Relaxed structures from a DFT study of an O vacancy holding one H in amorphous In-Ga-Zn oxide (In:Ga:Zn = 4:2:3)

They can include metastable forms and reference structures, such as a clean host or a free molecule. Learned potentials proposed many of the starting structures, and made any amorphous part.

A periodic cell (Ga16HIn32O95Zn24, charge -1), relaxed in HSE06:
168
Lattice="13.0345 0 0 0 13.0345 0 0 0 13.0345" pbc="T T T"
Zn 8.822 0.043 0.032
In 11.697 2.736 0.138
In 12.566 6.46 0.075
O 12.809 4.449 0.236
O 10.803 7.73 0.279
In 8.203 4.213 0.377
O 0.116 1.232 0.546
O 5.739 0.308 0.797
O 7.659 8.466 0.789
In 3.236 5.535 0.913
Zn 9.11 7.066 0.921
O 8.101 11.463 0.906
O 6.333 3.374 1.003
Zn 1.734 8.497 1.349
In 12.062 12.602 1.411
O 4.799 10.019 1.495
O 2.996 0.968 1.583
O 8.349 1.248 1.576
Zn 11.454 9.057 1.586
Ga 6.599 1.655 1.653
In 6.146 11.533 1.74
O 12.999 7.609 1.824
O 12.46 10.629 1.762
Ga 1.317 1.591 1.99
O 8.668 5.475 2.031
O 11.271 2.794 2.215
O 2.998 7.204 2.188
O 2.054 10.075 2.335
O 3.467 4.196 2.461
Zn 5.321 3.919 2.619
Zn 7.814 8.992 2.679
O 9.86 9.403 2.742
Zn 9.211 11.347 2.651
O 0.55 12.849 2.939
In 9.718 1.726 3.019
O 10.517 12.74 3.022
Zn 4.037 0.781 3.249
O 5.692 1.925 3.249
Zn 3.703 10.404 3.233
Ga 0.717 10.948 3.223
Zn 12.883 3.123 3.26
O 7.387 10.806 3.334
O 4.866 12.03 3.466
Ga 7.848 5.639 3.659
In 0.121 6.814 3.726
O 7.578 7.516 3.851
Ga 3.316 7.603 3.939
O 0.607 4.858 4.006
O 6.209 4.9 4.011
O 8.377 3.088 4.134
In 2.653 4.138 4.317
O 4.421 8.957 4.479
O 12.668 10.029 4.537
Zn 0.896 0.979 4.602
In 10.731 9.268 4.649
O 11.398 7.277 4.663
O 1.59 7.845 4.72
O 2.874 1 4.816
H 12.808 2.338 4.79
O 2.146 11.046 4.752
Zn 6.164 11.234 4.757
O 10.35 1.663 5.019
O 3.474 6.053 4.964
In 6.476 2.608 5.098
O 8.68 5.523 5.307
O 9.863 11.062 5.26
In 11.056 12.778 5.275
O 4.387 3.333 5.396
Ga 9.748 3.386 5.377
O 11.137 4.606 5.461
Ga 7.607 8.001 5.618
Zn 3.312 12.258 5.615
Ga 10.3 6.316 5.806
In 5.219 5.348 5.913
In 1.25 9.575 5.863
O 12.976 12.952 5.906
O 1.754 3.406 6.033
O 7.058 9.77 6
O 9.409 8.207 6.13
O 6.958 0.89 6.24
In 13.015 4.342 6.283
O 4.992 11.456 6.334
O 6.166 7.223 6.504
Zn 2.454 6.698 6.647
In 5.016 9.182 6.561
In 3.186 2.097 6.761
O 6.544 3.908 6.798
In 8.66 10.877 6.892
O 2.952 8.653 6.993
O 9.249 3.246 7.171
O 0.715 6.08 7.184
Zn 8.156 5.067 7.258
O 10.181 12.914 7.277
O 2.865 0.043 7.406
In 8.524 1.197 7.638
O 9.858 6.121 7.62
O 0.558 10.444 7.611
In 0.95 12.446 7.635
O 3.936 5.683 7.65
In 5.648 12.906 7.708
O 4.869 1.888 8.091
O 12.246 3.7 8.167
Ga 9.907 7.945 8.26
O 7.702 12.196 8.26
O 11.735 8.033 8.438
O 9.27 9.741 8.455
Ga 6.097 3.351 8.588
Ga 10.491 3.579 8.563
O 2.319 2.695 8.731
O 5.123 9.379 8.727
Ga 11.146 0.296 8.82
O 12.929 0.606 8.927
Zn 2.863 4.568 8.877
O 7.045 5.176 8.873
In 3.029 8.98 9.055
Zn 12.842 9.49 9.078
O 10.148 1.792 9.219
O 7.295 2.048 9.195
Zn 0.426 2.555 9.225
In 5.245 6.254 9.239
In 0.019 6.498 9.157
O 1.223 8.174 9.707
O 5.077 12.569 9.685
Zn 3.717 1.857 9.825
O 4.781 4.152 9.801
O 2.378 10.765 9.933
O 9.673 4.255 10.013
O 1.408 5.141 9.985
O 9.387 7.516 10.011
In 8.774 11.201 9.966
O 10.671 12.04 9.985
O 3.729 7.3 10.105
Ga 6.022 9.144 10.311
In 8.331 5.789 10.426
O 6.599 7.343 10.468
Ga 3.509 12.048 10.475
Zn 6.392 0.63 10.665
In 8.777 2.442 10.801
O 12.321 9.817 10.936
O 2.622 0.602 11.019
O 7.223 10.345 10.954
O 12.15 6.688 11.096
O 0.102 2.535 11.186
In 10.838 8.326 11.21
O 8.178 0.407 11.266
Zn 2.225 7.388 11.283
O 4.997 1.8 11.433
O 7.294 3.841 11.505
Zn 0.71 0.72 11.624
Zn 1.126 10.382 11.551
Ga 11.397 11.443 11.604
O 9.873 10.184 11.722
In 1.288 4.189 11.802
In 5.221 3.851 11.956
O 5.137 8.937 11.952
O 0.136 11.982 11.995
O 3.941 11.658 12.244
O 8.185 6.143 12.487
O 3.161 3.812 12.58
In 6.32 7.323 12.631
O 2.29 9.143 12.557
O 9.721 2.949 12.655
O 1.672 6.293 12.744
Zn 8.184 10.004 12.681
In 3.9 0.674 12.839
Ga 3.955 9.944 12.926
O 10.715 12.695 12.89
O 5.107 5.747 13.022

A periodic cell (Ga16HIn32O95Zn24, charge +1), relaxed in r2SCAN:
168
Lattice="13.0345 0 0 0 13.0345 0 0 0 13.0345" pbc="T T T"
In 11.653 2.688 0.017
O 5.128 5.735 0.026
In 12.506 6.403 0.072
O 10.757 7.688 0.248
In 8.196 4.215 0.346
O 12.838 4.385 0.325
O 0.117 1.226 0.577
O 5.651 0.3 0.833
In 3.234 5.591 0.841
O 7.644 8.485 0.813
Zn 9.071 7.06 0.922
O 8.115 11.47 0.895
O 6.314 3.346 0.968
Zn 1.709 8.395 1.248
In 12.066 12.523 1.253
O 4.728 10.041 1.496
O 8.344 1.208 1.554
Ga 6.601 1.626 1.636
Zn 11.399 8.984 1.563
O 12.475 10.534 1.593
O 2.987 1.29 1.666
In 6.157 11.499 1.725
O 12.952 7.588 1.812
H 3.235 3.146 1.938
O 8.638 5.466 2.022
Ga 1.172 1.469 2.141
O 11.178 2.927 2.081
O 2.917 7.091 2.218
O 3.455 4.001 2.389
Zn 5.43 3.938 2.598
O 2.049 9.766 2.553
Zn 9.225 11.367 2.644
Zn 7.844 8.995 2.695
O 9.869 9.414 2.734
O 0.638 12.689 2.817
Zn 12.82 3.334 2.946
In 9.772 1.714 2.956
O 10.583 12.73 2.955
Ga 0.624 10.752 3.054
Zn 4.114 0.741 3.245
O 5.69 1.958 3.235
Zn 3.721 10.402 3.244
O 7.417 10.81 3.337
O 4.896 11.995 3.482
Ga 7.853 5.678 3.653
In 0.115 6.823 3.725
O 0.615 4.833 3.888
O 7.606 7.527 3.883
Ga 3.262 7.62 3.936
O 6.215 4.903 4.002
O 8.405 2.861 4.2
In 2.576 4.091 4.367
O 4.389 8.947 4.496
O 12.659 10.03 4.475
Zn 1.266 0.128 4.639
O 11.387 7.279 4.668
In 10.711 9.266 4.664
O 3.038 0.883 4.85
O 10.807 1.851 4.83
O 1.567 7.803 4.822
O 2.119 11.202 4.815
Zn 6.235 11.247 4.782
O 3.443 6.003 4.887
In 6.462 2.553 5.109
O 8.747 5.392 5.244
O 9.891 11.102 5.225
In 11.1 12.849 5.233
Ga 9.812 3.376 5.327
O 4.283 3.347 5.41
O 11.209 4.614 5.454
Ga 7.604 8.016 5.652
Zn 3.483 12.18 5.736
O 1.486 3.048 5.822
Ga 10.312 6.286 5.813
In 1.247 9.625 5.842
In 5.186 5.346 5.897
O 7.091 9.775 6.008
O 12.995 13.019 5.982
O 6.919 0.838 6.246
O 9.41 8.151 6.163
In 13.012 4.281 6.361
O 5.093 11.415 6.394
O 6.162 7.208 6.516
Zn 2.447 6.781 6.622
In 5.026 9.178 6.586
In 3.098 2.052 6.76
O 6.513 3.88 6.765
In 8.696 10.938 6.888
O 2.937 8.714 7
O 9.276 3.217 7.118
Zn 8.129 5.022 7.215
O 0.842 5.938 7.238
O 10.17 12.995 7.197
O 2.873 0.002 7.478
In 8.487 1.223 7.648
O 3.9 5.715 7.614
O 9.827 6.038 7.62
O 0.446 10.43 7.573
In 0.953 12.4 7.745
In 5.646 12.924 7.778
O 4.803 1.905 8.101
Ga 9.868 7.937 8.218
O 12.231 3.86 8.308
O 11.711 7.952 8.327
O 7.709 12.224 8.279
O 9.278 9.758 8.441
Ga 6.044 3.365 8.583
Ga 10.44 3.648 8.559
O 2.237 2.763 8.691
O 5.095 9.382 8.742
Ga 11.12 0.324 8.779
Zn 2.81 4.631 8.842
O 6.998 5.164 8.831
O 12.909 0.624 8.979
Zn 12.789 9.415 9.022
In 12.948 6.391 9.113
In 2.988 9.006 9.089
O 10.137 1.823 9.204
O 7.237 2.052 9.183
Zn 0.369 2.548 9.233
In 5.225 6.291 9.198
O 1.169 8.106 9.613
O 5.045 12.535 9.738
Zn 3.67 1.928 9.815
O 4.712 4.159 9.794
O 2.274 10.827 9.896
O 10.66 12.029 9.906
O 9.62 4.267 10.026
O 9.357 7.524 9.971
In 8.735 11.225 9.968
O 1.466 5.227 10.094
O 3.718 7.315 10.118
Ga 6.001 9.165 10.32
In 8.277 5.806 10.404
O 6.577 7.353 10.464
Ga 3.427 12.093 10.479
Zn 6.328 0.583 10.741
In 8.722 2.427 10.765
O 12.302 9.806 10.873
O 2.556 0.677 11.002
O 7.204 10.351 10.984
O 12.105 6.633 11.075
Zn 2.089 7.109 11.075
O 8.137 0.359 11.228
O 0.026 2.525 11.202
In 10.808 8.313 11.19
O 4.95 1.801 11.441
O 7.263 3.864 11.471
Ga 11.366 11.435 11.527
Zn 0.66 0.694 11.596
Zn 1.073 10.347 11.556
O 9.868 10.192 11.722
In 1.269 4.133 11.84
In 5.214 3.855 11.933
O 5.109 8.972 11.96
O 0.09 11.967 12.04
O 3.808 11.715 12.272
O 8.155 6.16 12.479
O 9.659 2.897 12.614
In 6.301 7.353 12.63
O 2.241 9.192 12.58
O 3.149 3.795 12.653
Zn 8.186 9.996 12.684
O 1.625 6.329 12.752
O 10.694 12.776 12.772
In 3.81 0.733 12.876
Ga 3.901 9.973 12.91
Zn 8.806 0.046 13.028

A periodic cell (Ga16HIn32O95Zn24, charge +1), relaxed in HSE06:
168
Lattice="13.0345 0 0 0 13.0345 0 0 0 13.0345" pbc="T T T"
Zn 8.787 0.044 0.004
In 11.658 2.738 0.05
O 5.129 5.742 0.012
In 12.539 6.421 0.069
O 10.777 7.673 0.241
In 8.185 4.222 0.339
O 12.851 4.412 0.286
O 0.06 1.222 0.591
In 3.249 5.606 0.843
O 7.651 8.471 0.79
O 5.643 0.317 0.879
Zn 9.077 7.049 0.894
O 8.081 11.461 0.889
O 6.322 3.355 0.988
Zn 1.731 8.39 1.262
In 12.041 12.512 1.262
O 4.731 10.055 1.497
O 8.347 1.219 1.571
O 2.97 1.275 1.647
Zn 11.396 8.967 1.571
O 12.455 10.53 1.597
Ga 6.609 1.642 1.655
In 6.144 11.51 1.735
O 12.962 7.577 1.819
H 3.212 3.175 1.941
O 8.622 5.466 2.006
Ga 1.161 1.452 2.131
O 11.175 2.959 2.1
O 2.953 7.093 2.228
O 3.444 4.015 2.399
Zn 5.418 3.927 2.619
O 2.037 9.758 2.581
Zn 9.21 11.371 2.632
Zn 7.838 8.997 2.672
O 9.867 9.421 2.736
O 0.632 12.666 2.798
In 9.776 1.735 2.953
Zn 12.813 3.307 3.016
Ga 0.603 10.737 3.044
O 10.562 12.747 2.96
Zn 4.108 0.751 3.244
Zn 3.714 10.4 3.244
O 5.697 1.962 3.256
O 7.406 10.81 3.329
O 4.884 11.998 3.484
Ga 7.846 5.684 3.639
In 0.117 6.822 3.73
O 0.627 4.846 3.887
O 7.593 7.526 3.862
Ga 3.261 7.62 3.95
O 6.216 4.909 4.007
O 8.409 2.833 4.225
In 2.573 4.11 4.381
O 4.379 8.952 4.51
O 12.665 10.007 4.475
Zn 1.267 0.108 4.616
O 11.392 7.284 4.649
In 10.712 9.273 4.654
O 3.029 0.89 4.849
O 10.821 1.874 4.814
O 1.564 7.796 4.828
O 2.121 11.206 4.84
Zn 6.207 11.236 4.772
O 3.445 6.008 4.903
In 6.472 2.554 5.122
O 8.767 5.371 5.208
O 9.908 11.11 5.241
In 11.069 12.878 5.229
Ga 9.818 3.387 5.332
O 4.278 3.356 5.409
O 11.221 4.62 5.481
Ga 7.597 8.025 5.623
O 1.494 3.09 5.845
Ga 10.304 6.295 5.779
In 1.257 9.623 5.832
Zn 3.476 12.195 5.76
In 5.188 5.347 5.897
O 12.968 13.012 5.935
O 7.077 9.779 5.995
O 9.406 8.166 6.1
O 6.927 0.854 6.267
In 13.008 4.287 6.401
O 5.091 11.427 6.41
O 6.163 7.215 6.487
Zn 2.454 6.772 6.639
In 5.024 9.175 6.588
In 3.094 2.059 6.754
O 6.51 3.888 6.762
In 8.677 10.925 6.856
O 2.943 8.709 7.003
O 9.287 3.211 7.122
Zn 8.139 5.016 7.212
O 10.164 13.024 7.194
O 0.844 5.933 7.271
O 2.818 0.029 7.468
O 3.917 5.707 7.622
O 9.8 6.082 7.578
O 0.483 10.436 7.569
In 8.485 1.223 7.663
In 0.908 12.421 7.685
In 5.672 12.926 7.777
O 4.802 1.901 8.083
Ga 9.887 7.918 8.208
O 12.226 3.8 8.306
O 11.724 7.949 8.343
O 7.728 12.196 8.269
O 9.281 9.725 8.379
Ga 6.04 3.361 8.575
Ga 10.446 3.594 8.572
O 2.245 2.752 8.701
O 5.099 9.389 8.735
Ga 11.092 0.309 8.791
O 7.001 5.167 8.829
Zn 2.826 4.611 8.856
O 12.878 0.603 8.951
Zn 12.805 9.423 9.013
In 12.987 6.426 9.134
In 3.001 9.008 9.079
O 10.115 1.804 9.228
O 7.234 2.056 9.175
Zn 0.377 2.513 9.245
In 5.229 6.271 9.207
O 1.192 8.121 9.622
O 5.028 12.584 9.721
Zn 3.667 1.878 9.804
O 4.727 4.164 9.796
O 2.319 10.792 9.937
In 8.758 11.113 9.915
O 10.627 12.012 9.91
O 9.602 4.264 9.999
O 9.376 7.516 9.964
O 1.487 5.239 10.107
O 3.744 7.331 10.104
Ga 5.989 9.148 10.315
In 8.283 5.811 10.388
O 6.577 7.348 10.457
Ga 3.442 12.082 10.495
Zn 6.32 0.613 10.738
In 8.71 2.449 10.783
O 12.294 9.798 10.866
O 7.202 10.343 10.945
O 2.558 0.647 11.031
O 12.133 6.641 11.078
Zn 2.125 7.105 11.074
O 0.058 2.523 11.217
In 10.824 8.291 11.187
O 8.104 0.459 11.287
O 4.925 1.814 11.457
O 7.248 3.862 11.482
Ga 11.349 11.411 11.526
Zn 0.659 0.688 11.632
Zn 1.071 10.344 11.555
O 9.854 10.147 11.684
In 1.281 4.135 11.834
In 5.206 3.856 11.934
O 5.129 8.966 11.969
O 0.069 11.96 12.03
O 3.874 11.716 12.272
O 8.157 6.152 12.455
O 9.681 2.951 12.612
In 6.313 7.341 12.618
O 2.252 9.222 12.608
O 3.149 3.833 12.657
Zn 8.17 10.004 12.665
O 1.649 6.361 12.765
O 10.661 12.682 12.801
In 3.827 0.718 12.885
Ga 3.92 9.974 12.909

A periodic cell (Ga16HIn32O95Zn24, charge +1), relaxed in r2SCAN:
168
Lattice="13.0345 0 0 0 13.0345 0 0 0 13.0345" pbc="T T T"
Zn 8.809 0.056 0.002
In 11.693 2.736 0.048
O 5.097 5.75 0.005
In 12.535 6.43 0.08
O 12.864 4.427 0.239
In 8.205 4.211 0.347
O 10.746 7.677 0.263
O 0.171 1.279 0.596
O 5.661 0.318 0.842
O 7.653 8.498 0.807
In 3.22 5.526 0.894
Zn 9.055 7.048 0.924
O 8.12 11.479 0.9
O 6.331 3.363 1.001
Zn 1.747 8.354 1.213
In 12.124 12.545 1.196
O 4.676 10.123 1.503
O 12.422 10.511 1.492
O 8.333 1.206 1.572
Zn 11.369 8.945 1.59
O 2.949 1.023 1.707
Ga 6.59 1.644 1.66
In 6.159 11.522 1.748
O 12.936 7.565 1.866
O 8.632 5.452 2.031
O 11.239 2.953 2.102
Ga 1.226 1.494 2.169
O 2.894 7.105 2.246
O 3.471 4.126 2.405
Zn 5.327 3.929 2.591
O 2.029 9.725 2.582
Zn 9.234 11.391 2.647
Zn 7.852 9.005 2.689
O 9.869 9.435 2.759
O 0.599 12.606 2.803
In 9.821 1.725 2.892
Ga 0.555 10.687 2.936
O 10.599 12.762 2.989
Zn 4.118 0.77 3.282
O 5.712 1.965 3.294
Zn 3.679 10.485 3.268
O 7.439 10.817 3.345
Zn 12.67 2.923 3.424
O 4.929 12.027 3.51
Ga 7.822 5.663 3.65
In 0.132 6.746 3.746
O 7.536 7.505 3.836
Ga 3.266 7.713 3.919
O 6.266 4.733 4.071
In 2.634 4.25 4.235
O 0.607 4.737 4.211
O 8.583 2.731 4.284
O 4.393 9.026 4.507
O 12.671 10.119 4.459
Zn 1.378 12.998 4.559
O 11.171 2.032 4.715
O 11.435 7.312 4.689
In 10.746 9.302 4.67
Zn 6.239 11.262 4.787
O 3.068 0.888 4.916
O 3.513 6.13 4.903
O 1.547 7.798 4.852
O 2.255 11.195 4.87
In 6.617 2.582 5.078
O 8.761 5.382 5.214
In 11.207 12.903 5.19
Ga 9.954 3.404 5.337
O 9.972 11.157 5.263
O 11.232 4.724 5.522
O 3.967 3.501 5.594
Ga 7.593 8.026 5.599
Ga 10.272 6.364 5.803
In 1.251 9.654 5.813
Zn 3.552 12.213 5.841
In 5.179 5.363 5.939
O 0.077 0.091 5.965
H 0.493 1.774 6.044
O 7.103 9.784 5.986
O 1.041 2.604 6.1
O 9.403 8.195 6.074
O 6.968 0.877 6.253
In 13.031 4.367 6.404
O 5.171 11.451 6.449
O 6.179 7.228 6.481
Zn 2.518 6.869 6.592
In 5.041 9.199 6.599
In 3.061 2.034 6.822
O 6.485 3.858 6.75
In 8.708 10.905 6.853
O 2.935 8.786 7.008
O 10.285 0.14 7.119
O 9.348 3.252 7.107
Zn 8.107 5.031 7.195
O 1.103 5.796 7.376
O 0.351 10.448 7.511
O 2.885 0.001 7.564
In 8.542 1.259 7.637
O 9.737 6.118 7.605
O 3.948 5.809 7.657
In 0.983 12.363 7.795
In 5.723 12.978 7.812
O 4.809 1.911 8.128
O 7.813 12.241 8.243
Ga 9.886 7.938 8.255
O 11.745 7.896 8.255
O 12.238 4.006 8.384
O 9.332 9.755 8.42
Ga 6.058 3.359 8.601
Ga 10.454 3.685 8.597
O 2.239 2.862 8.693
Zn 2.624 4.773 8.659
O 5.101 9.417 8.749
Ga 11.157 0.379 8.761
O 6.988 5.16 8.826
O 12.945 0.666 8.949
Zn 12.78 9.398 8.984
In 2.999 9.047 9.102
O 10.178 1.867 9.232
O 7.281 2.057 9.163
Zn 0.376 2.587 9.221
In 12.957 6.394 9.162
In 5.18 6.231 9.315
O 1.18 8.138 9.602
O 5.113 12.503 9.744
O 4.739 4.114 9.833
O 2.25 10.912 9.826
Zn 3.69 2.097 9.864
In 8.762 11.238 9.949
O 10.679 12.071 9.869
O 9.613 4.3 10.047
O 9.386 7.546 10.009
O 1.491 5.306 10.146
O 3.737 7.396 10.18
Ga 5.997 9.168 10.325
In 8.266 5.832 10.404
Ga 3.437 12.169 10.417
O 6.572 7.352 10.481
Zn 6.33 0.555 10.808
In 8.735 2.432 10.78
O 12.303 9.858 10.826
O 2.576 0.746 10.965
O 7.241 10.338 10.95
O 12.126 6.716 11.096
Zn 2.105 7.157 11.118
O 8.155 0.357 11.229
O 0.03 2.536 11.181
In 10.816 8.364 11.236
O 4.979 1.792 11.478
O 7.276 3.849 11.484
Zn 1.076 10.393 11.519
Ga 11.373 11.483 11.502
Zn 0.697 0.736 11.59
O 9.88 10.244 11.723
In 1.302 4.119 11.814
In 5.232 3.848 11.979
O 5.15 9.027 11.993
O 0.095 12.015 12.038
O 3.798 11.752 12.211
O 8.136 6.158 12.486
O 9.684 2.893 12.639
O 3.158 3.766 12.604
O 2.236 9.257 12.566
In 6.282 7.36 12.652
Zn 8.176 10.017 12.673
O 1.658 6.428 12.824
O 10.705 12.813 12.771
In 3.798 0.749 12.893
Ga 3.901 10.032 12.893

A periodic cell (Ga16HIn32O95Zn24, charge +1), relaxed in HSE06:
168
Lattice="13.0345 0 0 0 13.0345 0 0 0 13.0345" pbc="T T T"
Zn 8.8 0.06 0.009
In 11.697 2.769 0.068
In 12.573 6.431 0.099
O 12.886 4.434 0.225
In 8.197 4.208 0.346
O 10.774 7.654 0.277
O 0.133 1.278 0.599
O 7.669 8.484 0.779
O 5.663 0.332 0.884
In 3.244 5.545 0.897
Zn 9.063 7.03 0.903
O 8.096 11.476 0.89
O 6.337 3.364 1.015
Zn 1.775 8.357 1.233
In 12.132 12.527 1.187
O 4.696 10.125 1.497
O 12.424 10.506 1.511
O 8.344 1.224 1.587
Zn 11.38 8.935 1.601
O 2.947 1.033 1.683
Ga 6.603 1.656 1.68
In 6.155 11.53 1.75
O 12.955 7.547 1.885
O 8.622 5.44 2.022
O 11.232 2.978 2.105
Ga 1.224 1.491 2.15
O 2.956 7.125 2.244
O 3.463 4.157 2.418
Zn 5.316 3.917 2.603
O 2.028 9.724 2.607
Zn 9.222 11.403 2.629
Zn 7.85 9.007 2.661
O 9.868 9.451 2.748
O 0.606 12.599 2.78
In 9.83 1.747 2.894
Ga 0.556 10.687 2.949
O 10.579 12.784 3.011
Zn 4.115 0.778 3.276
O 5.724 1.969 3.316
Zn 3.684 10.482 3.256
O 7.43 10.818 3.335
Zn 12.669 2.935 3.427
O 4.916 12.028 3.499
Ga 7.804 5.66 3.634
In 0.125 6.767 3.773
O 7.485 7.495 3.787
Ga 3.271 7.72 3.927
O 6.26 4.726 4.079
In 2.62 4.286 4.234
O 0.603 4.767 4.229
O 8.597 2.74 4.288
O 4.381 9.041 4.524
O 12.677 10.09 4.46
Zn 1.369 13.012 4.542
In 10.739 9.324 4.65
O 11.162 2.063 4.715
O 11.436 7.334 4.688
Zn 6.204 11.244 4.77
O 3.063 0.896 4.91
O 3.511 6.143 4.912
O 1.552 7.803 4.86
O 2.229 11.209 4.89
In 6.654 2.587 5.08
O 8.758 5.386 5.19
In 11.161 12.94 5.192
Ga 9.956 3.431 5.345
O 9.984 11.166 5.3
Ga 7.56 8.021 5.545
O 3.903 3.533 5.616
O 11.218 4.759 5.563
Ga 10.24 6.406 5.775
In 1.258 9.655 5.814
O 0.037 0.107 5.917
In 5.163 5.356 5.939
Zn 3.534 12.222 5.853
H 0.464 1.804 6.027
O 9.367 8.225 5.955
O 7.064 9.774 5.963
O 1.014 2.619 6.118
O 6.987 0.897 6.267
In 13.014 4.379 6.421
O 6.164 7.223 6.446
O 5.162 11.467 6.455
Zn 2.517 6.862 6.604
In 5.032 9.193 6.604
O 6.468 3.86 6.741
In 3.045 2.036 6.815
In 8.673 10.845 6.82
O 2.937 8.781 7.019
O 10.294 0.194 7.123
O 9.346 3.259 7.114
Zn 8.099 5.036 7.19
O 1.093 5.792 7.395
O 2.823 0.018 7.546
O 0.385 10.456 7.517
In 8.546 1.254 7.645
O 9.68 6.195 7.567
O 3.953 5.805 7.667
In 0.923 12.4 7.713
In 5.75 12.978 7.8
O 4.805 1.896 8.106
O 7.84 12.202 8.218
Ga 9.902 7.912 8.312
O 11.753 7.886 8.306
O 12.229 3.973 8.383
O 9.315 9.701 8.377
Ga 6.052 3.346 8.587
Ga 10.457 3.641 8.607
O 2.245 2.85 8.695
Zn 2.627 4.758 8.664
O 5.113 9.396 8.741
Ga 11.134 0.37 8.778
O 6.986 5.153 8.825
O 12.919 0.652 8.934
Zn 12.809 9.399 8.99
O 7.279 2.052 9.149
In 3.02 9.032 9.105
Zn 0.379 2.568 9.221
In 12.992 6.41 9.19
O 10.161 1.854 9.257
In 5.184 6.208 9.319
O 1.204 8.134 9.609
O 5.112 12.532 9.72
O 4.751 4.104 9.828
Zn 3.691 2.059 9.852
O 2.311 10.856 9.887
In 8.787 11.143 9.897
O 10.658 12.049 9.869
O 9.592 4.298 10.02
O 9.41 7.523 10.056
O 1.503 5.302 10.16
O 3.759 7.388 10.177
Ga 6.002 9.145 10.318
In 8.26 5.822 10.403
Ga 3.463 12.149 10.43
O 6.575 7.334 10.476
Zn 6.327 0.576 10.795
In 8.724 2.449 10.79
O 12.308 9.847 10.835
O 7.249 10.326 10.914
O 2.588 0.711 10.985
O 12.167 6.715 11.121
Zn 2.132 7.145 11.125
O 0.06 2.534 11.188
O 8.135 0.439 11.274
In 10.851 8.339 11.261
O 4.964 1.798 11.491
O 7.265 3.843 11.494
Zn 1.087 10.391 11.527
Ga 11.363 11.459 11.503
Zn 0.705 0.728 11.605
O 9.879 10.202 11.691
In 1.317 4.11 11.814
In 5.226 3.847 11.975
O 5.174 9.014 11.992
O 0.081 12.009 12.039
O 3.874 11.749 12.213
O 8.135 6.14 12.476
O 9.705 2.939 12.628
O 3.166 3.808 12.604
In 6.297 7.348 12.643
O 2.257 9.278 12.596
Zn 8.173 10.022 12.653
O 1.683 6.448 12.845
O 10.686 12.732 12.799
In 3.825 0.725 12.897
Ga 3.929 10.025 12.888
O 5.11 5.75 13.03
